Relaxed crystal structures

Cs3GaS3 (C2/m), relaxed in r2SCAN:
{"group": "C2/m", "cell": {"a": 9.2, "b": 13.653, "c": 8.208, "beta": 105.15}, "sites": [["Cs", "4g", 0, 0.2585, 0], ["Cs", "4h", 0, 0.1789, 0.5], ["Cs", "4i", 0.615, 0, 0.3449], ["Ga", "4i", 0.1596, 0, 0.1501], ["S", "4i", 0.0981, 0, 0.8518], ["S", "8j", 0.2824, 0.1355, 0.2724]]}

YbAc2S4 (I-42d), relaxed in r2SCAN:
{"group": "I-42d", "cell": {"a": 8.854, "c": 8.98}, "sites": [["Yb", "4a", 0, 0, 0], ["Ac", "8d", 0.6298, 0.25, 0.125], ["S", "16e", 0.0717, 0.8162, 0.299]]}

Yb2ThS4 (I-42d), relaxed in r2SCAN:
{"group": "I-42d", "cell": {"a": 8.456, "c": 8.425}, "sites": [["Th", "4a", 0, 0, 0], ["Yb", "8d", 0.6187, 0.25, 0.125], ["S", "16e", 0.0679, 0.8215, 0.3045]]}

Yb4Sb2S (I-42d), relaxed in r2SCAN:
{"group": "I-42d", "cell": {"a": 8.961, "c": 9.349}, "sites": [["S", "4a", 0, 0, 0], ["Sb", "8d", 0.6232, 0.25, 0.125], ["Yb", "16e", 0.0717, 0.8057, 0.3026]]}

CsGaS3 (Cc), relaxed in r2SCAN:
{"group": "Cc", "cell": {"a": 7.989, "b": 12.625, "c": 6.563, "beta": 113.19}, "sites": [["Cs", "4a", 0.945, 0.3361, 0.594], ["Ga", "4a", -0.0172, 0.0222, 0.2014], ["S", "4a", 0.151, 0.07, 0.5534], ["S", "4a", 0.7344, 0.9222, 0.1849], ["S", "4a", 0.8617, 0.8347, 0.477]]}

AuGaS2 (C222), relaxed in PBE:
{"group": "C222", "cell": {"a": 16.229, "b": 5.743, "c": 5.625}, "sites": [["Au", "2a", 0, 0, 0], ["Ga", "2c", 0.5, 0, 0.5], ["Au", "4f", 0.1738, 0, 0.5], ["Ga", "4e", 0.6639, 0, 0], ["S", "8l", 0.084, 0.2727, 0.2566], ["S", "4k", 0.25, 0.25, 0.7846]]}

AgGaS2 (C222), relaxed in r2SCAN:
{"group": "C222", "cell": {"a": 15.635, "b": 5.85, "c": 5.639}, "sites": [["Ag", "2a", 0, 0, 0], ["Ga", "2c", 0.5, 0, 0.5], ["Ag", "4f", 0.1715, 0, 0.5], ["Ga", "4e", 0.6648, 0, 0], ["S", "8l", 0.0847, 0.283, 0.2575], ["S", "4k", 0.25, 0.25, 0.7943]]}
